Relaxed surfaces of Ti10Li5B24 (P6/mmm)

Miller indices refer to the conventional cell with roughly a = 6.0 Å, c = 24.4 Å. A slab's termination, or an adsorbate's site, needn't be the most stable one. Unless it was free, the lattice is the bulk crystal's, which may come from another functional.

A (11-20) slab (192 B, 40 Li and 80 Ti atoms), relaxed in r2SCAN with the first 156 atoms held:
312
Lattice="10.4796 0 0 0 24.4209 0 0 0 25.2903" pbc="T T F"
Ti 0 0 10.375
Ti 5.24 0 10.375
B 1.747 1.61 10.375
B 3.493 1.61 10.375
B 6.986 1.61 10.375
B 8.733 1.61 10.375
Ti 0 3.221 10.375
Ti 5.24 3.221 10.375
B 1.747 4.831 10.375
B 3.493 4.831 10.375
B 6.986 4.831 10.375
B 8.733 4.831 10.375
Ti 0 6.436 10.375
Ti 5.24 6.441 10.375
B 1.744 8.022 10.375
B 3.493 8.022 10.375
B 6.986 8.022 10.375
B 8.735 8.022 10.375
Li 0 9.547 10.375
Li 5.24 9.475 10.375
Li 3.493 12.21 10.375
Li 6.986 12.21 10.375
Li 0 14.874 10.375
Li 5.24 14.945 10.375
B 1.744 16.399 10.375
B 3.493 16.399 10.375
B 6.986 16.399 10.375
B 8.735 16.399 10.375
Ti 0 17.985 10.375
Ti 5.24 17.98 10.375
B 1.747 19.59 10.375
B 3.493 19.59 10.375
B 6.986 19.59 10.375
B 8.733 19.59 10.375
Ti 0 21.2 10.375
Ti 5.24 21.199 10.375
B 1.747 22.811 10.375
B 3.493 22.811 10.375
B 6.986 22.811 10.375
B 8.733 22.811 10.375
Ti 2.62 0 11.888
Ti 7.86 0 11.888
B 0.873 1.61 11.888
B 4.366 1.61 11.888
B 6.113 1.61 11.888
B 9.606 1.61 11.888
Ti 2.62 3.221 11.888
Ti 7.86 3.221 11.888
B 0.873 4.831 11.888
B 4.366 4.831 11.888
B 6.113 4.831 11.888
B 9.606 4.831 11.888
Ti 2.62 6.441 11.888
Ti 7.86 6.441 11.888
B 0.872 8.022 11.886
B 4.368 8.022 11.89
B 6.112 8.022 11.89
B 9.608 8.022 11.886
Li 2.62 9.475 11.888
Li 7.86 9.475 11.888
Li 2.62 14.945 11.888
Li 7.86 14.945 11.888
B 0.872 16.399 11.886
B 4.368 16.399 11.89
B 6.112 16.399 11.89
B 9.608 16.399 11.886
Ti 2.62 17.98 11.888
Ti 7.86 17.98 11.888
B 0.873 19.59 11.888
B 4.366 19.59 11.888
B 6.113 19.59 11.888
B 9.606 19.59 11.888
Ti 2.62 21.199 11.888
Ti 7.86 21.199 11.888
B 0.873 22.811 11.888
B 4.366 22.811 11.888
B 6.113 22.811 11.888
B 9.606 22.811 11.888
Ti 0 0 13.4
Ti 5.24 0 13.4
B 1.747 1.61 13.4
B 3.493 1.61 13.4
B 6.986 1.61 13.4
B 8.733 1.61 13.4
Ti 0 3.221 13.4
Ti 5.24 3.221 13.4
B 1.747 4.831 13.4
B 3.493 4.831 13.4
B 6.986 4.831 13.4
B 8.733 4.831 13.4
Ti 0 6.441 13.4
Ti 5.24 6.436 13.4
B 1.747 8.022 13.4
B 3.496 8.022 13.4
B 6.984 8.022 13.4
B 8.733 8.022 13.4
Li 0 9.475 13.4
Li 5.24 9.547 13.4
Li 1.747 12.21 13.4
Li 8.733 12.21 13.4
Li 0 14.945 13.4
Li 5.24 14.874 13.4
B 1.747 16.399 13.4
B 3.496 16.399 13.4
B 6.984 16.399 13.4
B 8.733 16.399 13.4
Ti 0 17.98 13.4
Ti 5.24 17.985 13.4
B 1.747 19.59 13.4
B 3.493 19.59 13.4
B 6.986 19.59 13.4
B 8.733 19.59 13.4
Ti 0 21.199 13.4
Ti 5.24 21.2 13.4
B 1.747 22.811 13.4
B 3.493 22.811 13.4
B 6.986 22.811 13.4
B 8.733 22.811 13.4
Ti 2.62 0 14.913
Ti 7.86 0 14.913
B 0.873 1.61 14.913
B 4.366 1.61 14.913
B 6.113 1.61 14.913
B 9.606 1.61 14.913
Ti 2.62 3.221 14.913
Ti 7.86 3.221 14.913
B 0.873 4.831 14.913
B 4.366 4.831 14.913
B 6.113 4.831 14.913
B 9.606 4.831 14.913
Ti 2.62 6.441 14.913
Ti 7.86 6.441 14.913
B 0.872 8.022 14.915
B 4.368 8.022 14.911
B 6.112 8.022 14.911
B 9.608 8.022 14.915
Li 2.62 9.475 14.913
Li 7.86 9.475 14.913
Li 2.62 14.945 14.913
Li 7.86 14.945 14.913
B 0.872 16.399 14.915
B 4.368 16.399 14.911
B 6.112 16.399 14.911
B 9.608 16.399 14.915
Ti 2.62 17.98 14.913
Ti 7.86 17.98 14.913
B 0.873 19.59 14.913
B 4.366 19.59 14.913
B 6.113 19.59 14.913
B 9.606 19.59 14.913
Ti 2.62 21.199 14.913
Ti 7.86 21.199 14.913
B 0.873 22.811 14.913
B 4.366 22.811 14.913
B 6.113 22.811 14.913
B 9.606 22.811 14.913
Li 0 9.335 7.166
Li 5.24 9.342 7.182
Li 0 15.086 7.166
Li 5.24 15.079 7.182
Ti 0 0 7.34
Ti 5.24 0 7.341
Ti 0 3.201 7.336
Ti 5.24 3.201 7.336
Ti 0 6.328 7.346
Ti 5.24 6.327 7.343
Ti 0 18.093 7.346
Ti 5.24 18.094 7.343
Ti 0 21.22 7.336
Ti 5.24 21.22 7.336
B 1.779 1.611 7.377
B 3.461 1.611 7.377
B 7.018 1.611 7.377
B 8.701 1.611 7.377
B 1.773 4.818 7.376
B 3.467 4.816 7.376
B 7.012 4.816 7.376
B 8.707 4.818 7.376
B 1.84 8.017 7.444
B 3.403 8.01 7.444
B 7.076 8.01 7.444
B 8.639 8.017 7.444
B 1.84 16.403 7.444
B 3.403 16.411 7.444
B 7.076 16.411 7.444
B 8.639 16.403 7.444
B 1.773 19.603 7.376
B 3.467 19.605 7.376
B 7.012 19.605 7.376
B 8.707 19.603 7.376
B 1.779 22.81 7.377
B 3.461 22.81 7.377
B 7.018 22.81 7.377
B 8.701 22.81 7.377
Li 1.545 12.21 7.904
Li 8.934 12.21 7.904
Ti 2.62 0 8.84
Ti 7.86 0 8.84
B 0.87 1.604 8.839
B 4.37 1.604 8.839
B 6.11 1.604 8.839
B 9.609 1.604 8.839
Ti 2.62 3.213 8.841
Ti 7.86 3.213 8.841
B 0.87 4.81 8.849
B 4.37 4.811 8.849
B 6.11 4.811 8.849
B 9.61 4.81 8.849
B 0.859 8.003 8.821
B 4.379 7.999 8.819
B 6.1 7.999 8.819
B 9.62 8.003 8.821
B 0.859 16.418 8.821
B 4.379 16.421 8.819
B 6.1 16.421 8.819
B 9.62 16.418 8.821
B 0.87 19.61 8.849
B 4.37 19.61 8.849
B 6.11 19.61 8.849
B 9.61 19.61 8.849
Ti 2.62 21.208 8.841
Ti 7.86 21.208 8.841
B 0.87 22.817 8.839
B 4.37 22.817 8.839
B 6.11 22.817 8.839
B 9.609 22.817 8.839
Ti 2.619 6.401 8.891
Ti 7.86 6.401 8.891
Li 2.625 9.485 8.92
Li 7.855 9.485 8.92
Li 2.625 14.936 8.92
Li 7.855 14.936 8.92
Ti 2.619 18.02 8.891
Ti 7.86 18.02 8.891
Li 3.741 12.21 15.637
Li 6.739 12.21 15.637
Ti 0 0 16.449
Ti 5.24 0 16.449
B 1.75 1.604 16.449
B 3.49 1.604 16.449
B 6.989 1.604 16.449
B 8.73 1.604 16.449
Ti 0 3.212 16.447
Ti 5.24 3.213 16.446
B 1.75 4.811 16.438
B 3.49 4.809 16.438
B 6.989 4.809 16.438
B 8.73 4.811 16.438
Ti 0 6.399 16.403
Ti 5.24 6.399 16.393
Li 0 9.545 16.358
Li 5.24 9.489 16.39
Li 0 14.876 16.358
Li 5.24 14.932 16.39
Ti 0 18.022 16.403
Ti 5.24 18.022 16.393
B 1.75 19.61 16.438
B 3.49 19.612 16.438
B 6.989 19.612 16.438
B 8.73 19.61 16.438
Ti 0 21.209 16.447
Ti 5.24 21.208 16.446
B 1.75 22.817 16.449
B 3.49 22.817 16.449
B 6.989 22.817 16.449
B 8.73 22.817 16.449
B 1.761 8.012 16.47
B 3.483 8.003 16.471
B 6.997 8.003 16.471
B 8.719 8.012 16.47
B 1.761 16.409 16.47
B 3.483 16.418 16.471
B 6.997 16.418 16.471
B 8.719 16.409 16.47
B 0.779 8.031 17.836
B 9.701 8.031 17.836
B 0.779 16.39 17.836
B 9.701 16.39 17.836
Ti 2.62 0 17.947
Ti 7.859 0 17.947
B 0.841 1.61 17.911
B 4.399 1.611 17.912
B 6.081 1.611 17.912
B 9.638 1.61 17.911
B 0.848 4.815 17.912
B 4.392 4.816 17.912
B 6.087 4.816 17.912
B 9.632 4.815 17.912
Ti 2.621 6.321 17.942
Ti 7.859 6.321 17.942
B 4.458 7.992 17.852
B 6.021 7.992 17.852
B 4.458 16.429 17.852
B 6.021 16.429 17.852
Ti 2.621 18.1 17.942
Ti 7.859 18.1 17.942
B 0.848 19.605 17.912
B 4.392 19.605 17.912
B 6.087 19.605 17.912
B 9.632 19.605 17.912
B 0.841 22.811 17.911
B 4.399 22.81 17.912
B 6.081 22.81 17.912
B 9.638 22.811 17.911
Ti 2.62 3.2 17.952
Ti 7.86 3.2 17.952
Ti 2.62 21.221 17.952
Ti 7.86 21.221 17.952
Li 2.638 9.3 18.145
Li 7.841 9.3 18.145
Li 2.638 15.121 18.145
Li 7.841 15.121 18.145

A (10-12) slab (144 B, 30 Li and 60 Ti atoms), relaxed in r2SCAN with the first 149 atoms held:
234
Lattice="6.0504 0 0 0 26.5745 0 0 0 32.1034" pbc="T T F"
Ti 0 16.527 11.735
Ti 3.025 16.523 11.733
B 0 25.299 11.698
B 3.025 25.299 11.698
B 1.515 5.65 11.82
B 4.536 5.65 11.82
B 1.51 14.726 11.911
B 4.54 14.726 11.911
Ti 1.513 23.475 11.865
Ti 4.538 23.475 11.865
Ti 3.025 3.848 11.996
Ti 0 3.853 11.998
B 0 21.651 12.033
B 3.025 21.651 12.033
B 1.513 2.028 12.165
B 4.538 2.028 12.165
Li 0 9.843 12.668
B 0 14.382 12.712
B 3.025 14.381 12.715
B 1.513 21.306 12.835
B 4.538 21.306 12.835
Li 1.513 12.701 12.944
Li 4.538 12.701 12.944
B 0 1.684 12.968
B 3.025 1.684 12.968
Ti 0 19.482 13.003
Ti 3.025 19.482 13.003
Ti 1.513 26.435 13.136
Ti 4.538 26.435 13.136
Li 0 6.641 13.194
Li 3.025 6.707 13.223
B 1.513 17.658 13.17
B 4.538 17.658 13.17
B 0 24.61 13.303
B 3.025 24.61 13.303
B 1.515 4.962 13.423
B 4.536 4.962 13.423
B 0 17.314 13.973
B 3.025 17.314 13.973
Ti 1.513 15.49 14.14
Ti 4.538 15.49 14.14
B 1.513 24.266 14.105
B 4.538 24.266 14.105
B 0 4.617 14.226
B 3.025 4.618 14.224
B 0 13.693 14.32
B 3.025 13.691 14.322
Ti 0 22.442 14.273
Ti 3.025 22.442 14.273
Ti 1.513 2.82 14.405
Ti 4.538 2.82 14.405
B 1.513 20.618 14.44
B 4.538 20.618 14.44
B 0 0.995 14.573
B 3.025 0.995 14.573
B 1.515 13.347 15.123
B 4.536 13.347 15.123
B 0 20.273 15.243
B 3.025 20.273 15.243
Li 3.025 11.602 15.323
B 1.513 0.651 15.375
B 4.538 0.651 15.375
Li 0 11.668 15.351
Ti 1.513 18.448 15.41
Ti 4.538 18.448 15.41
Ti 0 25.402 15.543
Ti 3.025 25.402 15.543
Li 1.513 5.608 15.602
Li 4.538 5.608 15.602
B 0 16.625 15.578
B 3.025 16.625 15.578
B 1.513 23.577 15.71
B 4.538 23.577 15.71
B 0 3.927 15.834
B 3.025 3.928 15.831
Li 0 8.466 15.878
B 1.513 16.281 16.381
B 4.538 16.281 16.381
Ti 0 14.456 16.548
Ti 3.025 14.461 16.55
B 0 23.233 16.513
B 3.025 23.233 16.513
B 1.51 3.583 16.635
B 4.54 3.583 16.635
B 1.515 12.66 16.726
B 4.536 12.66 16.726
Ti 1.513 21.409 16.68
Ti 4.538 21.409 16.68
Ti 0 1.782 16.811
Ti 3.025 1.787 16.813
B 0 19.585 16.848
B 3.025 19.585 16.848
B 1.513 26.537 16.98
B 4.538 26.537 16.98
Li 3.025 7.777 17.483
B 0 12.315 17.53
B 3.025 12.316 17.527
B 1.513 19.24 17.65
B 4.538 19.24 17.65
Li 1.513 10.635 17.759
Li 4.538 10.635 17.759
Ti 0 17.415 17.818
Ti 3.025 17.415 17.818
B 0 26.192 17.783
B 3.025 26.192 17.783
Li 0 4.641 18.038
Li 3.025 4.575 18.009
B 1.513 15.592 17.986
B 4.538 15.592 17.986
Ti 1.513 24.369 17.951
Ti 4.538 24.369 17.951
B 0 22.544 18.118
B 3.025 22.544 18.118
B 1.51 2.896 18.238
B 4.54 2.896 18.238
B 0 15.248 18.788
B 3.025 15.248 18.788
B 1.513 22.2 18.921
B 4.538 22.2 18.921
B 0 2.552 19.039
B 3.025 2.55 19.041
Ti 1.513 13.423 18.956
Ti 4.538 13.423 18.956
B 0 11.625 19.137
B 3.025 11.626 19.135
Ti 0 20.376 19.088
Ti 3.025 20.376 19.088
Ti 1.513 0.753 19.22
Ti 4.538 0.753 19.22
B 1.513 18.551 19.256
B 4.538 18.551 19.256
B 0 25.504 19.388
B 3.025 25.503 19.388
B 1.51 11.281 19.938
B 4.54 11.281 19.938
Li 0 9.536 20.138
B 0 18.207 20.058
B 3.025 18.207 20.058
Li 3.025 9.602 20.167
Ti 1.513 16.382 20.225
Ti 4.538 16.382 20.225
B 1.513 25.159 20.19
B 4.538 25.159 20.19
Li 1.513 3.542 20.417
Li 4.538 3.542 20.417
B 0 14.559 20.393
B 3.025 14.559 20.393
Ti 0 23.336 20.358
Ti 3.025 23.336 20.358
B 1.513 3.91 7.573
B 4.538 3.91 7.573
B 0 3.68 8.03
B 3.025 3.678 8.029
Ti 1.513 1.779 8.364
Ti 4.538 1.779 8.364
B 0 0.126 8.557
B 3.025 0.126 8.558
B 1.514 7.021 8.972
B 4.537 7.021 8.972
B 1.513 26.257 9.193
B 4.538 26.257 9.193
B 0 6.84 9.405
B 3.025 6.823 9.402
Ti 0 24.457 9.503
Ti 3.025 24.457 9.503
Ti 1.512 4.836 9.617
Ti 4.538 4.836 9.617
B 0 3.01 9.717
B 3.025 3.01 9.716
B 1.513 22.779 9.679
B 4.538 22.779 9.679
B 0 22.307 10.322
B 3.025 22.307 10.322
B 1.513 2.685 10.541
B 4.538 2.685 10.541
Li 0 13.866 10.537
Li 3.025 13.877 10.533
Ti 1.513 20.491 10.645
Ti 4.538 20.491 10.645
Ti 0 0.871 10.762
Ti 3.025 0.871 10.762
B 0 18.796 10.815
B 3.025 18.796 10.815
B 1.513 25.616 10.876
B 4.538 25.616 10.876
B 0 6.038 11.038
B 3.025 6.032 11.039
Li 1.544 7.788 11.01
Li 4.506 7.788 11.01
B 1.513 18.334 11.466
B 4.538 18.334 11.466
Li 3.025 9.046 14.484
Li 0 7.265 18.722
Li 3.025 6.541 20.229
B 1.513 21.543 20.635
B 4.538 21.543 20.635
B 0 1.86 20.668
B 3.025 1.854 20.666
B 1.513 14.249 21.216
B 4.538 14.249 21.216
Ti 0 12.414 21.329
Ti 3.025 12.411 21.328
B 0 21.076 21.278
B 3.025 21.076 21.278
B 1.512 1.45 21.434
B 4.538 1.45 21.434
Ti 1.513 19.369 21.44
Ti 4.538 19.369 21.44
Ti 0 26.334 21.49
Ti 3.025 26.335 21.491
B 1.511 10.621 21.563
B 4.54 10.621 21.563
B 0 17.558 21.776
B 3.025 17.558 21.775
Li 1.501 8.498 22.434
Li 4.549 8.498 22.434
B 0 10.291 22.373
B 3.025 10.291 22.375
B 1.513 17.09 22.417
B 4.538 17.09 22.417
Ti 0 15.409 22.584
Ti 3.025 15.409 22.584
Li 3.025 2.305 22.848
Li 0 2.287 22.858
B 1.513 13.595 22.896
B 4.538 13.595 22.896
B 0 13.153 23.53
B 3.025 13.152 23.53
Ti 1.513 11.512 23.718
Ti 4.537 11.512 23.718
B 0 9.56 24.073
B 3.025 9.556 24.073
B 1.512 9.331 24.471
B 4.538 9.331 24.471

A (10-12) slab (240 B, 50 Li and 100 Ti atoms), relaxed in r2SCAN with the first 149 atoms held:
390
Lattice="6.0504 0 0 0 26.5745 0 0 0 41.7337" pbc="T T F"
Ti 0 14.456 16.548
Ti 3.025 14.461 16.55
B 0 23.233 16.513
B 3.025 23.233 16.513
B 1.51 3.583 16.635
B 4.54 3.583 16.635
B 1.515 12.66 16.726
B 4.536 12.66 16.726
Ti 1.513 21.409 16.68
Ti 4.538 21.409 16.68
Ti 0 1.782 16.811
Ti 3.025 1.787 16.813
B 0 19.585 16.848
B 3.025 19.585 16.848
B 1.513 26.537 16.98
B 4.538 26.537 16.98
Li 3.025 7.777 17.483
B 0 12.315 17.53
B 3.025 12.316 17.527
B 1.513 19.24 17.65
B 4.538 19.24 17.65
Li 1.513 10.635 17.759
Li 4.538 10.635 17.759
Ti 0 17.415 17.818
Ti 3.025 17.415 17.818
B 0 26.192 17.783
B 3.025 26.192 17.783
Li 0 4.641 18.038
Li 3.025 4.575 18.009
B 1.513 15.592 17.986
B 4.538 15.592 17.986
Ti 1.513 24.369 17.951
Ti 4.538 24.369 17.951
B 0 22.544 18.118
B 3.025 22.544 18.118
B 1.51 2.896 18.238
B 4.54 2.896 18.238
B 0 15.248 18.788
B 3.025 15.248 18.788
B 1.513 22.2 18.921
B 4.538 22.2 18.921
B 0 2.552 19.039
B 3.025 2.55 19.041
Ti 1.513 13.423 18.956
Ti 4.538 13.423 18.956
B 0 11.625 19.137
B 3.025 11.626 19.135
Ti 0 20.376 19.088
Ti 3.025 20.376 19.088
Ti 1.513 0.753 19.22
Ti 4.538 0.753 19.22
B 1.513 18.551 19.256
B 4.538 18.551 19.256
B 0 25.504 19.388
B 3.025 25.503 19.388
B 1.51 11.281 19.938
B 4.54 11.281 19.938
Li 0 9.536 20.138
B 0 18.207 20.058
B 3.025 18.207 20.058
Li 3.025 9.602 20.167
Ti 1.513 16.382 20.225
Ti 4.538 16.382 20.225
B 1.513 25.159 20.19
B 4.538 25.159 20.19
Li 1.513 3.542 20.417
Li 4.538 3.542 20.417
B 0 14.559 20.393
B 3.025 14.559 20.393
Ti 0 23.336 20.358
Ti 3.025 23.336 20.358
B 1.513 21.511 20.526
B 4.538 21.511 20.526
B 0 1.862 20.646
B 3.025 1.861 20.649
Li 3.025 6.4 20.693
B 1.513 14.215 21.196
B 4.538 14.215 21.196
B 0 21.167 21.328
B 3.025 21.167 21.328
Ti 0 12.395 21.365
Ti 3.025 12.39 21.363
B 1.515 1.517 21.45
B 4.536 1.517 21.45
B 1.51 10.593 21.541
B 4.54 10.593 21.541
Ti 1.513 19.342 21.496
Ti 4.538 19.342 21.496
Ti 0 26.295 21.628
Ti 3.025 26.29 21.626
B 0 17.518 21.663
B 3.025 17.518 21.663
B 1.513 24.47 21.795
B 4.538 24.47 21.795
Li 0 5.711 22.298
B 0 10.249 22.342
B 3.025 10.249 22.345
B 1.513 17.174 22.466
B 4.538 17.174 22.466
Li 1.513 8.569 22.574
Li 4.538 8.569 22.574
Ti 0 15.349 22.633
Ti 3.025 15.349 22.633
B 0 24.126 22.598
B 3.025 24.126 22.598
Li 0 2.509 22.825
B 1.513 13.526 22.801
B 4.538 13.526 22.801
Ti 1.513 22.303 22.766
Ti 4.538 22.303 22.766
Li 3.025 2.575 22.853
B 0 20.478 22.933
B 3.025 20.478 22.933
B 1.515 0.829 23.053
B 4.536 0.829 23.053
B 0 13.181 23.603
B 3.025 13.181 23.603
B 1.513 20.133 23.736
B 4.538 20.133 23.736
Ti 1.513 11.357 23.771
Ti 4.538 11.357 23.771
B 0 0.484 23.856
B 3.025 0.485 23.854
B 0 9.56 23.95
Ti 0 18.309 23.903
Ti 3.025 18.309 23.903
B 3.025 9.559 23.952
Ti 1.513 25.262 24.036
Ti 4.538 25.262 24.036
B 1.513 16.485 24.071
B 4.538 16.485 24.071
B 0 23.437 24.203
B 3.025 23.437 24.203
B 1.515 9.215 24.753
B 4.536 9.215 24.753
B 0 16.141 24.873
B 3.025 16.141 24.873
Li 0 7.535 24.982
Li 3.025 7.469 24.953
Ti 1.513 14.316 25.04
Ti 4.538 14.316 25.04
B 1.513 23.093 25.006
B 4.538 23.093 25.006
Li 1.513 1.476 25.232
Li 4.538 1.476 25.232
B 0 12.493 25.208
B 3.025 12.493 25.208
Ti 0 21.269 25.173
Ti 3.025 21.27 25.174
B 1.513 3.852 7.547
B 4.538 3.852 7.547
B 0 3.626 8.003
B 3.025 3.628 8.004
Ti 1.512 1.724 8.347
Ti 4.538 1.724 8.347
B 0 0.074 8.553
B 3.025 0.074 8.553
B 1.513 6.991 8.954
B 4.538 6.991 8.954
B 1.513 26.209 9.193
B 4.538 26.209 9.193
B 0 6.803 9.38
B 3.025 6.797 9.377
Ti 0 24.418 9.51
Ti 3.025 24.418 9.51
Ti 1.512 4.794 9.585
Ti 4.538 4.794 9.585
B 0 2.962 9.691
B 3.025 2.962 9.691
B 1.513 22.752 9.7
B 4.538 22.752 9.7
B 0 22.282 10.332
B 3.025 22.283 10.333
B 1.513 2.639 10.519
B 4.538 2.639 10.519
Li 0 13.994 10.504
Li 3.025 14.01 10.497
Ti 1.513 20.474 10.647
Ti 4.538 20.474 10.647
Ti 0 0.826 10.754
Ti 3.025 0.826 10.754
B 0 18.791 10.834
B 3.025 18.791 10.834
B 1.513 25.572 10.879
B 4.538 25.572 10.879
B 0 6.007 11.011
B 3.025 5.998 11.005
Li 1.526 7.779 11
Li 4.524 7.779 11
B 1.513 18.347 11.485
B 4.538 18.347 11.485
B 0 25.243 11.693
B 3.025 25.243 11.693
B 1.512 5.62 11.786
B 4.538 5.62 11.786
Ti 0 16.555 11.793
Ti 3.025 16.556 11.795
B 1.513 14.806 11.927
B 4.538 14.806 11.927
Ti 1.513 23.441 11.91
Ti 4.538 23.441 11.91
Ti 0 3.809 11.952
Ti 3.025 3.805 11.951
B 0 21.616 12.016
B 3.025 21.616 12.016
B 1.513 1.991 12.151
B 4.538 1.991 12.151
B 0 14.401 12.681
B 3.025 14.399 12.68
B 1.513 21.282 12.832
B 4.538 21.282 12.832
Li 1.518 12.712 12.931
Li 4.532 12.712 12.931
B 0 1.648 12.957
B 3.025 1.648 12.957
Ti 0 19.478 13.044
Ti 3.025 19.478 13.044
Ti 1.513 26.404 13.136
Ti 4.538 26.404 13.136
Li 0 6.612 13.217
Li 3.025 6.571 13.18
B 1.512 17.673 13.161
B 4.538 17.673 13.161
Li 0 9.632 13.304
B 0 24.589 13.317
B 3.025 24.589 13.317
B 1.512 4.907 13.383
B 4.538 4.907 13.383
B 0 17.313 13.966
B 3.025 17.313 13.966
Ti 1.512 15.499 14.145
Ti 4.538 15.499 14.145
B 1.513 24.247 14.113
B 4.538 24.247 14.113
B 0 4.577 14.196
B 3.025 4.568 14.191
B 0 13.699 14.304
B 3.025 13.704 14.304
Ti 0 22.428 14.282
Ti 3.025 22.428 14.282
Ti 1.512 2.798 14.388
Ti 4.538 2.798 14.388
B 1.513 20.616 14.455
B 4.538 20.616 14.455
B 0 0.982 14.57
B 3.025 0.982 14.57
Li 3.025 8.931 14.685
B 1.513 13.358 15.116
B 4.537 13.358 15.116
B 0 20.267 15.249
B 3.025 20.267 15.249
B 1.513 0.639 15.371
B 4.538 0.639 15.371
Li 0 11.671 15.376
Li 3.025 11.694 15.352
Ti 1.512 18.446 15.419
Ti 4.538 18.446 15.419
Ti 0 25.395 15.546
Ti 3.025 25.395 15.546
Li 1.53 5.616 15.554
Li 4.521 5.616 15.554
B 0 16.628 15.584
B 3.025 16.629 15.585
B 1.513 23.572 15.718
B 4.538 23.572 15.718
B 0 3.922 15.819
B 3.025 3.914 15.814
Li 0 8.342 16.103
B 1.513 16.28 16.382
B 4.538 16.28 16.382
Li 0 4.421 25.318
B 1.513 19.446 25.339
B 4.538 19.446 25.339
B 0 26.351 25.46
B 3.025 26.354 25.459
B 1.513 12.155 26.006
B 4.538 12.155 26.006
B 0 19.103 26.137
B 3.025 19.102 26.137
Ti 0 10.329 26.185
Ti 3.025 10.332 26.187
Ti 1.513 17.282 26.305
Ti 4.538 17.282 26.305
B 1.512 26.006 26.266
B 4.539 26.006 26.266
B 1.514 8.535 26.375
B 4.536 8.535 26.375
Ti 0 24.21 26.445
Ti 3.025 24.213 26.446
B 0 15.462 26.472
B 3.025 15.462 26.472
B 1.513 22.395 26.602
B 4.538 22.395 26.602
Li 3.025 3.811 26.806
B 0 8.204 27.187
B 3.025 8.195 27.183
B 1.513 15.118 27.267
B 4.538 15.118 27.267
Li 1.493 6.498 27.45
Li 4.557 6.498 27.45
Ti 0 13.303 27.442
Ti 3.025 13.304 27.442
B 0 22.045 27.403
B 3.025 22.045 27.403
Li 0 0.422 27.638
Li 3.025 0.445 27.614
B 1.513 11.486 27.614
B 4.538 11.486 27.614
Ti 1.513 20.229 27.589
Ti 4.538 20.229 27.589
B 0 18.416 27.754
B 3.025 18.416 27.754
B 1.512 25.327 27.878
B 4.538 25.327 27.878
Li 0 3.285 28.174
B 0 11.149 28.413
B 3.025 11.148 28.413
Ti 1.513 9.336 28.603
Ti 4.537 9.336 28.603
B 1.513 18.067 28.559
B 4.538 18.067 28.559
Ti 0 16.258 28.681
Ti 3.025 16.258 28.681
B 0 24.978 28.688
B 3.025 24.982 28.687
B 0 7.546 28.818
B 3.025 7.539 28.812
Ti 1.513 23.16 28.836
Ti 4.537 23.16 28.836
B 1.513 14.46 28.891
B 4.538 14.46 28.891
B 0 21.343 29.023
B 3.025 21.343 29.023
B 1.512 7.217 29.628
B 4.538 7.217 29.628
Li 3.025 2.562 29.687
B 0 14.127 29.707
B 3.025 14.127 29.707
Ti 1.513 12.303 29.817
Ti 4.538 12.303 29.817
B 1.513 20.999 29.842
B 4.538 20.999 29.842
Li 3.025 5.541 29.868
Li 0 5.562 29.91
Ti 0 19.184 29.935
Ti 3.025 19.184 29.935
B 0 10.506 30.042
B 3.025 10.505 30.042
Li 1.51 25.976 30.064
Li 4.54 25.976 30.064
B 1.513 17.414 30.25
B 4.538 17.414 30.25
B 0 24.279 30.301
B 3.025 24.275 30.298
B 1.513 10.188 30.859
B 4.538 10.188 30.859
B 0 16.964 30.89
B 3.025 16.964 30.89
Ti 0 8.363 31.001
Ti 3.025 8.36 30.999
Ti 1.513 15.272 31.069
Ti 4.538 15.272 31.069
Ti 0 22.179 31.12
Ti 3.025 22.181 31.122
B 1.512 23.867 31.062
B 4.538 23.867 31.062
B 1.513 6.578 31.263
B 4.538 6.578 31.263
B 0 13.475 31.4
B 3.025 13.475 31.399
B 1.513 13.013 32.032
B 4.538 13.013 32.032
Li 1.509 4.455 32.148
Li 4.542 4.455 32.148
B 0 6.255 32.079
B 3.025 6.252 32.075
Ti 0 11.347 32.22
Ti 3.025 11.347 32.219
Li 0 24.684 32.495
Li 3.025 24.701 32.486
B 1.513 9.552 32.55
B 4.538 9.552 32.55
B 0 9.121 33.195
B 3.025 9.119 33.194
Ti 1.513 7.483 33.405
Ti 4.537 7.483 33.405
B 0 5.534 33.779
B 3.025 5.533 33.778
B 1.513 5.31 34.179
B 4.538 5.31 34.179
